Relaxed structures from a DFT study of an adlayer of atomic Cl on Al/Ru-terminated RuAl(110)

They can include metastable forms and reference structures, such as a clean host or a free molecule. Learned potentials proposed many of the starting structures, and made any amorphous part.

A slab (Al32Cl12Ru32), relaxed in rev-vdW-DF2 with the first 32 atoms held:
76
Lattice="10.3674 0 0 -3.4558 9.7744 0 0 0 22.5" pbc="T T F"
Ru 0.864 1.222 6
Al 3.456 1.222 6
Ru 6.048 1.222 6
Al 8.639 1.222 6
Al 0 3.665 6
Ru 2.592 3.665 6
Al 5.184 3.665 6
Ru 7.776 3.665 6
Ru -0.864 6.109 6
Al 1.728 6.109 6
Ru 4.32 6.109 6
Al 6.912 6.109 6
Al -1.728 8.553 6
Ru 0.864 8.553 6
Al 3.456 8.553 6
Ru 6.048 8.553 6
Al 0 0 8.116
Ru 2.592 0 8.116
Al 5.184 0 8.116
Ru 7.776 0 8.116
Ru -0.864 2.444 8.116
Al 1.728 2.444 8.116
Ru 4.32 2.444 8.116
Al 6.912 2.444 8.116
Al -1.728 4.887 8.116
Ru 0.864 4.887 8.116
Al 3.456 4.887 8.116
Ru 6.048 4.887 8.116
Ru -2.592 7.331 8.116
Al 0 7.331 8.116
Ru 2.592 7.331 8.116
Al 5.184 7.331 8.116
Ru 0.864 1.222 10.186
Al 3.467 1.214 10.191
Al 8.628 1.23 10.192
Al -0.019 3.679 10.24
Ru 2.591 3.666 10.186
Al 5.202 3.652 10.24
Al 1.716 6.117 10.192
Ru 4.319 6.109 10.186
Al 6.923 6.101 10.191
Al -1.709 8.539 10.24
Al 3.437 8.566 10.24
Ru 6.047 8.553 10.186
Ru 6.047 1.222 10.283
Ru 7.775 3.666 10.283
Ru -0.864 6.109 10.282
Ru 0.864 8.553 10.282
Al 1.656 2.495 12.104
Al 3.526 4.837 12.104
Al 5.113 7.381 12.104
Al -3.385 9.724 12.104
Al 5.175 0.006 12.237
Al 6.919 2.438 12.237
Al 8.631 4.893 12.237
Al 0.007 7.326 12.237
Ru 7.917 0.061 12.476
Ru 2.601 0.155 12.474
Ru 9.492 2.288 12.476
Ru 4.177 2.382 12.477
Ru 1.006 4.95 12.476
Ru 6.057 5.042 12.474
Ru 2.581 7.177 12.476
Ru 7.633 7.269 12.477
Cl 0.864 1.222 14.05
Cl 5.771 3.25 14.099
Cl 2.592 3.666 14.051
Cl -0.588 4.081 14.099
Cl 4.32 6.109 14.05
Cl -1.141 8.138 14.099
Cl 6.047 8.554 14.051
Cl 2.868 8.969 14.1
Cl 3.945 0.878 14.527
Cl 8.151 1.569 14.528
Cl 7.401 5.765 14.526
Cl 1.238 6.454 14.527

A slab (Al32Cl12Ru32), relaxed in rev-vdW-DF2 with the first 32 atoms held:
76
Lattice="10.3674 0 0 -3.4558 9.7744 0 0 0 22.5" pbc="T T F"
Ru 0.864 1.222 6
Al 3.456 1.222 6
Ru 6.048 1.222 6
Al 8.639 1.222 6
Al 0 3.665 6
Ru 2.592 3.665 6
Al 5.184 3.665 6
Ru 7.776 3.665 6
Ru -0.864 6.109 6
Al 1.728 6.109 6
Ru 4.32 6.109 6
Al 6.912 6.109 6
Al -1.728 8.553 6
Ru 0.864 8.553 6
Al 3.456 8.553 6
Ru 6.048 8.553 6
Al 0 0 8.116
Ru 2.592 0 8.116
Al 5.184 0 8.116
Ru 7.776 0 8.116
Ru -0.864 2.444 8.116
Al 1.728 2.444 8.116
Ru 4.32 2.444 8.116
Al 6.912 2.444 8.116
Al -1.728 4.887 8.116
Ru 0.864 4.887 8.116
Al 3.456 4.887 8.116
Ru 6.048 4.887 8.116
Ru -2.592 7.331 8.116
Al 0 7.331 8.116
Ru 2.592 7.331 8.116
Al 5.184 7.331 8.116
Ru 0.864 1.222 10.186
Al 3.476 1.208 10.241
Al 8.621 1.235 10.24
Al -0.01 3.673 10.192
Ru 2.593 3.665 10.186
Al 5.196 3.657 10.191
Al 1.709 6.122 10.24
Ru 4.32 6.109 10.185
Al 6.931 6.095 10.24
Al -1.716 8.544 10.191
Al 3.445 8.56 10.192
Ru 6.048 8.552 10.186
Ru 6.048 1.221 10.283
Ru 7.777 3.666 10.282
Ru -0.864 6.109 10.282
Ru 0.864 8.553 10.282
Al 10.296 0.05 12.104
Al 1.8 2.393 12.104
Al 3.385 4.937 12.103
Al 5.255 7.28 12.103
Al 6.905 2.451 12.237
Al -1.719 4.883 12.238
Al -0.007 7.337 12.237
Al 1.736 9.769 12.238
Ru -0.72 2.505 12.475
Ru 4.332 2.598 12.475
Ru 0.855 4.732 12.476
Ru 5.906 4.825 12.476
Ru 2.734 7.39 12.475
Ru -2.581 7.484 12.475
Ru 4.309 9.617 12.476
Ru -1.007 9.711 12.476
Cl 6.048 8.552 14.05
Cl 4.041 0.805 14.099
Cl 0.863 1.221 14.05
Cl 8.051 1.635 14.098
Cl 2.592 3.665 14.05
Cl 7.497 5.692 14.101
Cl 4.319 6.108 14.05
Cl 1.139 6.523 14.1
Cl 5.672 3.319 14.526
Cl -0.489 4.01 14.524
Cl -1.24 8.206 14.526
Cl 2.966 8.897 14.524

A slab (Al32Cl12Ru32), relaxed in rev-vdW-DF2 with the first 32 atoms held:
76
Lattice="10.3674 0 0 -3.4558 9.7744 0 0 0 22.5" pbc="T T F"
Ru 0.864 1.222 6
Al 3.456 1.222 6
Ru 6.048 1.222 6
Al 8.639 1.222 6
Al 0 3.665 6
Ru 2.592 3.665 6
Al 5.184 3.665 6
Ru 7.776 3.665 6
Ru -0.864 6.109 6
Al 1.728 6.109 6
Ru 4.32 6.109 6
Al 6.912 6.109 6
Al -1.728 8.553 6
Ru 0.864 8.553 6
Al 3.456 8.553 6
Ru 6.048 8.553 6
Al 0 0 8.116
Ru 2.592 0 8.116
Al 5.184 0 8.116
Ru 7.776 0 8.116
Ru -0.864 2.444 8.116
Al 1.728 2.444 8.116
Ru 4.32 2.444 8.116
Al 6.912 2.444 8.116
Al -1.728 4.887 8.116
Ru 0.864 4.887 8.116
Al 3.456 4.887 8.116
Ru 6.048 4.887 8.116
Ru -2.592 7.331 8.116
Al 0 7.331 8.116
Ru 2.592 7.331 8.116
Al 5.184 7.331 8.116
Ru 0.873 1.218 10.194
Al 3.461 1.218 10.226
Al 8.625 1.232 10.19
Al -0.014 3.676 10.227
Ru 2.599 3.658 10.194
Al 5.193 3.659 10.23
Al 1.713 6.119 10.19
Ru 4.329 6.105 10.194
Al 6.917 6.105 10.226
Al -1.719 8.546 10.23
Ru 6.055 8.545 10.194
Al 3.441 8.563 10.227
Ru 6.052 1.222 10.274
Ru 7.777 3.661 10.274
Ru -0.859 6.11 10.274
Ru 0.865 8.548 10.274
Al 1.758 2.422 12.142
Al 3.526 4.838 12.136
Al 5.214 7.31 12.142
Al -3.385 9.725 12.136
Al 5.076 0.076 12.249
Al 8.532 4.963 12.249
Al 6.821 2.508 12.286
Al -0.091 7.395 12.286
Ru -0.818 2.329 12.39
Ru 0.988 4.882 12.39
Ru 2.638 7.216 12.39
Ru 4.444 9.77 12.39
Ru 2.571 0.02 12.461
Ru 4.294 2.457 12.461
Ru 6.027 4.907 12.461
Ru 7.75 7.344 12.461
Cl 0.795 1.268 14.047
Cl 2.525 3.715 14.047
Cl -0.675 4.143 14.031
Cl 4.25 6.156 14.047
Cl 5.981 8.602 14.047
Cl 2.781 9.03 14.031
Cl 7.938 1.718 14.175
Cl 1.027 6.605 14.174
Cl 4.931 2.003 14.667
Cl 6.667 4.458 14.667
Cl -1.98 6.89 14.667
Cl -0.244 9.345 14.667

A slab (Al32Cl13Ru32), relaxed in rev-vdW-DF2 with the first 32 atoms held:
77
Lattice="10.3674 0 0 -3.4558 9.7744 0 0 0 22.5" pbc="T T F"
Ru 0.864 1.222 6
Al 3.456 1.222 6
Ru 6.048 1.222 6
Al 8.639 1.222 6
Al 0 3.665 6
Ru 2.592 3.665 6
Al 5.184 3.665 6
Ru 7.776 3.665 6
Ru -0.864 6.109 6
Al 1.728 6.109 6
Ru 4.32 6.109 6
Al 6.912 6.109 6
Al -1.728 8.553 6
Ru 0.864 8.553 6
Al 3.456 8.553 6
Ru 6.048 8.553 6
Al 0 0 8.116
Ru 2.592 0 8.116
Al 5.184 0 8.116
Ru 7.776 0 8.116
Ru -0.864 2.444 8.116
Al 1.728 2.444 8.116
Ru 4.32 2.444 8.116
Al 6.912 2.444 8.116
Al -1.728 4.887 8.116
Ru 0.864 4.887 8.116
Al 3.456 4.887 8.116
Ru 6.048 4.887 8.116
Ru -2.592 7.331 8.116
Al 0 7.331 8.116
Ru 2.592 7.331 8.116
Al 5.184 7.331 8.116
Ru 0.827 1.211 10.235
Al 3.433 1.222 10.214
Ru 6.038 1.229 10.224
Al 8.617 1.232 10.211
Al -0.01 3.637 10.218
Ru 2.605 3.656 10.178
Al 5.176 3.687 10.214
Al 1.751 6.128 10.217
Ru 4.317 6.147 10.235
Al 6.895 6.074 10.19
Al -1.7 8.58 10.191
Al 3.439 8.571 10.211
Ru 6.047 8.553 10.232
Ru 7.804 3.663 10.253
Ru 0.875 8.527 10.253
Ru -0.878 6.119 10.354
Al 5.042 0.126 12.185
Al 1.744 2.415 12.166
Al 6.745 2.536 12.185
Ru 0.924 4.845 12.2
Al 3.488 4.881 12.165
Ru 6.056 4.938 12.349
Ru -2.499 7.265 12.292
Al 5.305 7.353 12.262
Ru -0.909 9.749 12.349
Al 6.931 9.652 12.263
Ru 4.267 2.481 12.398
Al 8.593 4.719 12.411
Al 0.142 7.43 12.411
Ru 4.337 9.762 12.377
Ru -0.756 2.421 12.628
Ru 2.649 7.235 12.628
Cl -0.434 5.804 13.915
Cl 1.113 0.954 14.04
Cl 7.802 1.744 13.985
Cl 2.47 3.752 13.958
Cl 4.654 5.965 14.039
Cl 2.685 9.166 13.984
Cl 5.568 8.892 14.213
Cl 7.149 4.446 14.408
Cl -0.081 8.881 14.407
Cl 4.852 2.063 14.655
Cl 7.75 7.347 14.668
Cl -0.37 3.185 15.002
Cl 2.057 6.616 15.002

A slab (Al32Cl13Ru32), relaxed in rev-vdW-DF2 with the first 32 atoms held:
77
Lattice="10.3674 0 0 -3.4558 9.7744 0 0 0 22.5" pbc="T T F"
Ru 0.864 1.222 6
Al 3.456 1.222 6
Ru 6.048 1.222 6
Al 8.639 1.222 6
Al 0 3.665 6
Ru 2.592 3.665 6
Al 5.184 3.665 6
Ru 7.776 3.665 6
Ru -0.864 6.109 6
Al 1.728 6.109 6
Ru 4.32 6.109 6
Al 6.912 6.109 6
Al -1.728 8.553 6
Ru 0.864 8.553 6
Al 3.456 8.553 6
Ru 6.048 8.553 6
Al 0 0 8.116
Ru 2.592 0 8.116
Al 5.184 0 8.116
Ru 7.776 0 8.116
Ru -0.864 2.444 8.116
Al 1.728 2.444 8.116
Ru 4.32 2.444 8.116
Al 6.912 2.444 8.116
Al -1.728 4.887 8.116
Ru 0.864 4.887 8.116
Al 3.456 4.887 8.116
Ru 6.048 4.887 8.116
Ru -2.592 7.331 8.116
Al 0 7.331 8.116
Ru 2.592 7.331 8.116
Al 5.184 7.331 8.116
Ru 0.862 1.211 10.25
Al 3.47 1.236 10.232
Ru 6.045 1.208 10.199
Al 8.674 1.197 10.225
Al 0.007 3.638 10.224
Ru 2.571 3.675 10.234
Al 5.178 3.67 10.219
Ru 7.788 3.672 10.199
Ru -0.89 6.081 10.237
Al 1.718 6.116 10.21
Ru 4.304 6.125 10.234
Al 6.903 6.09 10.232
Al -1.705 8.537 10.21
Ru 0.881 8.586 10.237
Al 3.484 8.555 10.224
Ru 6.057 8.559 10.25
Al 7.004 2.378 12.05
Al -0.033 7.355 12.147
Al 1.841 2.356 12.188
Al 3.456 4.887 12.21
Al 5.304 7.254 12.188
Al -3.304 9.667 12.211
Al 5.19 0.168 12.301
Al 8.483 4.825 12.302
Ru 0.749 4.923 12.39
Ru -2.549 7.297 12.429
Ru 2.52 7.427 12.39
Ru -0.818 9.746 12.429
Ru 4.297 2.511 12.469
Ru 5.977 4.886 12.469
Ru 7.709 0.018 12.563
Ru 9.464 2.501 12.562
Cl 6.088 3.026 13.854
Cl 9.479 0.629 14.048
Cl 0.865 3.104 14.03
Cl -0.802 6.058 14.014
Cl 4.273 7.924 14.03
Cl 0.935 8.512 14.013
Cl 2.383 5.646 14.111
Cl 1.999 0.345 14.659
Cl 3.535 2.795 14.737
Cl 5.458 5.51 14.738
Cl 7.251 7.778 14.658
Cl 6.556 0.578 14.791
Cl 8.552 3.403 14.789

A slab (Al32Cl13Ru32), relaxed in rev-vdW-DF2 with the first 32 atoms held:
77
Lattice="10.3674 0 0 -3.4558 9.7744 0 0 0 22.5" pbc="T T F"
Ru 0.864 1.222 6
Al 3.456 1.222 6
Ru 6.048 1.222 6
Al 8.639 1.222 6
Al 0 3.665 6
Ru 2.592 3.665 6
Al 5.184 3.665 6
Ru 7.776 3.665 6
Ru -0.864 6.109 6
Al 1.728 6.109 6
Ru 4.32 6.109 6
Al 6.912 6.109 6
Al -1.728 8.553 6
Ru 0.864 8.553 6
Al 3.456 8.553 6
Ru 6.048 8.553 6
Al 0 0 8.116
Ru 2.592 0 8.116
Al 5.184 0 8.116
Ru 7.776 0 8.116
Ru -0.864 2.444 8.116
Al 1.728 2.444 8.116
Ru 4.32 2.444 8.116
Al 6.912 2.444 8.116
Al -1.728 4.887 8.116
Ru 0.864 4.887 8.116
Al 3.456 4.887 8.116
Ru 6.048 4.887 8.116
Ru -2.592 7.331 8.116
Al 0 7.331 8.116
Ru 2.592 7.331 8.116
Al 5.184 7.331 8.116
Al 3.428 1.22 10.192
Ru 6.051 1.184 10.228
Al 8.628 1.23 10.198
Al 0.023 3.665 10.188
Ru 7.812 3.675 10.228
Ru -0.866 6.114 10.187
Al 1.737 6.103 10.201
Al 6.904 6.135 10.192
Al 3.464 8.531 10.188
Ru 0.858 8.553 10.187
Ru 0.856 1.223 10.265
Ru 2.631 3.685 10.258
Al 5.19 3.661 10.259
Ru 4.314 6.066 10.258
Al -1.763 8.577 10.256
Ru 6.044 8.56 10.265
Al 6.877 2.468 12.141
Al -0.147 7.435 12.083
Al 10.284 0.059 12.192
Al 1.696 2.504 12.198
Al -1.619 4.952 12.249
Al 5.117 7.341 12.198
Al 1.703 9.65 12.248
Ru 4.304 2.264 12.338
Ru 6.212 4.962 12.338
Ru 0.904 4.848 12.367
Ru 2.643 7.306 12.367
Ru 2.698 0.052 12.545
Ru 7.762 7.213 12.543
Ru 7.746 0.045 12.618
Ru 9.451 2.457 12.618
Cl 4.656 4.038 13.942
Al 2.873 5.3 13.874
Cl 0.851 6.73 13.893
Cl 5.904 1.331 14.025
Cl 7.623 3.762 14.025
Cl -2.543 9.128 14.052
Cl 2.562 1.99 14.221
Cl 5.888 6.693 14.221
Cl 0.233 3.689 14.369
Cl 3.512 8.326 14.369
Cl 8.944 1.006 14.493
Cl -1.675 6.377 14.718
Cl 0.339 9.228 14.722
Cl 2.732 5.399 16.022

A slab (Al32Cl13Ru32), relaxed in rev-vdW-DF2 with the first 32 atoms held:
77
Lattice="10.3674 0 0 -3.4558 9.7744 0 0 0 22.5" pbc="T T F"
Ru 0.864 1.222 6
Al 3.456 1.222 6
Ru 6.048 1.222 6
Al 8.639 1.222 6
Al 0 3.665 6
Ru 2.592 3.665 6
Al 5.184 3.665 6
Ru 7.776 3.665 6
Ru -0.864 6.109 6
Al 1.728 6.109 6
Ru 4.32 6.109 6
Al 6.912 6.109 6
Al -1.728 8.553 6
Ru 0.864 8.553 6
Al 3.456 8.553 6
Ru 6.048 8.553 6
Al 0 0 8.116
Ru 2.592 0 8.116
Al 5.184 0 8.116
Ru 7.776 0 8.116
Ru -0.864 2.444 8.116
Al 1.728 2.444 8.116
Ru 4.32 2.444 8.116
Al 6.912 2.444 8.116
Al -1.728 4.887 8.116
Ru 0.864 4.887 8.116
Al 3.456 4.887 8.116
Ru 6.048 4.887 8.116
Ru -2.592 7.331 8.116
Al 0 7.331 8.116
Ru 2.592 7.331 8.116
Al 5.184 7.331 8.116
Ru 0.865 1.221 10.201
Al 3.46 1.218 10.227
Al 8.625 1.235 10.199
Al -0.018 3.675 10.197
Ru 2.591 3.664 10.201
Al 5.187 3.654 10.22
Al 1.716 6.126 10.195
Ru 4.327 6.104 10.196
Al 6.924 6.109 10.22
Al -1.723 8.55 10.227
Al 3.436 8.558 10.195
Ru 6.049 8.554 10.201
Ru 6.054 1.218 10.275
Ru 7.779 3.663 10.283
Ru -0.859 6.105 10.275
Ru 0.868 8.55 10.275
Al 3.522 4.848 12.15
Al 5.243 7.28 12.15
Al 1.791 2.405 12.15
Al -3.399 9.729 12.15
Al 5.077 0.071 12.265
Al 6.829 2.495 12.287
Al 8.567 4.946 12.291
Al -0.104 7.408 12.264
Ru -0.772 2.383 12.405
Ru 4.308 2.462 12.447
Ru 0.948 4.838 12.389
Ru 6.037 4.894 12.417
Ru 2.681 7.268 12.413
Ru 7.754 7.335 12.445
Ru 4.393 9.705 12.389
Ru 2.568 0.017 12.451
Cl 0.844 1.235 14.043
Cl 2.573 3.68 14.047
Cl 6.025 8.566 14.048
Cl 8.034 1.634 14.093
Cl -0.585 4.094 14.106
Cl 4.273 6.142 14.066
Cl 1.059 6.575 14.077
Cl 2.79 9.025 14.081
Cl 5.015 1.985 14.631
Cl 6.736 4.399 14.567
Cl -1.929 6.826 14.628
Cl -0.211 9.311 14.649
Cl 8.976 2.837 16.506

A slab (Al32Cl16Ru32), relaxed in rev-vdW-DF2 with the first 32 atoms held:
80
Lattice="10.3674 0 0 -3.4558 9.7744 0 0 0 22.5" pbc="T T F"
Ru 0.864 1.222 6
Al 3.456 1.222 6
Ru 6.048 1.222 6
Al 8.639 1.222 6
Al 0 3.665 6
Ru 2.592 3.665 6
Al 5.184 3.665 6
Ru 7.776 3.665 6
Ru -0.864 6.109 6
Al 1.728 6.109 6
Ru 4.32 6.109 6
Al 6.912 6.109 6
Al -1.728 8.553 6
Ru 0.864 8.553 6
Al 3.456 8.553 6
Ru 6.048 8.553 6
Al 0 0 8.116
Ru 2.592 0 8.116
Al 5.184 0 8.116
Ru 7.776 0 8.116
Ru -0.864 2.444 8.116
Al 1.728 2.444 8.116
Ru 4.32 2.444 8.116
Al 6.912 2.444 8.116
Al -1.728 4.887 8.116
Ru 0.864 4.887 8.116
Al 3.456 4.887 8.116
Ru 6.048 4.887 8.116
Ru -2.592 7.331 8.116
Al 0 7.331 8.116
Ru 2.592 7.331 8.116
Al 5.184 7.331 8.116
Ru 0.855 1.228 10.23
Al 3.461 1.218 10.215
Ru 6.039 1.228 10.231
Al 8.645 1.218 10.215
Al 0.005 3.662 10.215
Ru 2.583 3.672 10.23
Al 5.189 3.662 10.215
Ru 7.766 3.672 10.231
Ru -0.873 6.115 10.231
Al 1.733 6.105 10.215
Ru 4.311 6.116 10.23
Al 6.917 6.105 10.215
Al -1.723 8.549 10.215
Al 3.461 8.549 10.215
Ru 0.855 8.559 10.231
Ru 6.039 8.559 10.23
Al 1.774 2.411 12.121
Al 6.959 2.41 12.122
Al -1.68 4.854 12.122
Al 3.502 4.854 12.121
Al 0.047 7.297 12.122
Al 5.23 7.298 12.121
Al -3.409 9.742 12.121
Al 1.776 9.741 12.122
Ru 2.531 0.043 12.614
Ru 7.716 0.042 12.616
Ru 4.259 2.486 12.614
Ru 9.444 2.486 12.616
Ru 0.804 4.929 12.616
Ru 5.987 4.93 12.614
Ru 2.532 7.373 12.616
Ru 7.715 7.374 12.614
Cl 4.338 0.598 14.012
Cl 9.525 0.596 14.014
Cl 0.885 3.039 14.014
Cl 6.066 3.042 14.012
Cl 2.614 5.483 14.014
Cl 7.794 5.485 14.012
Cl -0.845 7.929 14.012
Cl 4.341 7.926 14.014
Cl 1.687 0.64 15.047
Cl 6.87 0.641 15.039
Cl 3.414 3.084 15.046
Cl 8.598 3.084 15.04
Cl -0.042 5.528 15.039
Cl 5.142 5.527 15.047
Cl 1.686 7.971 15.04
Cl 6.87 7.971 15.046
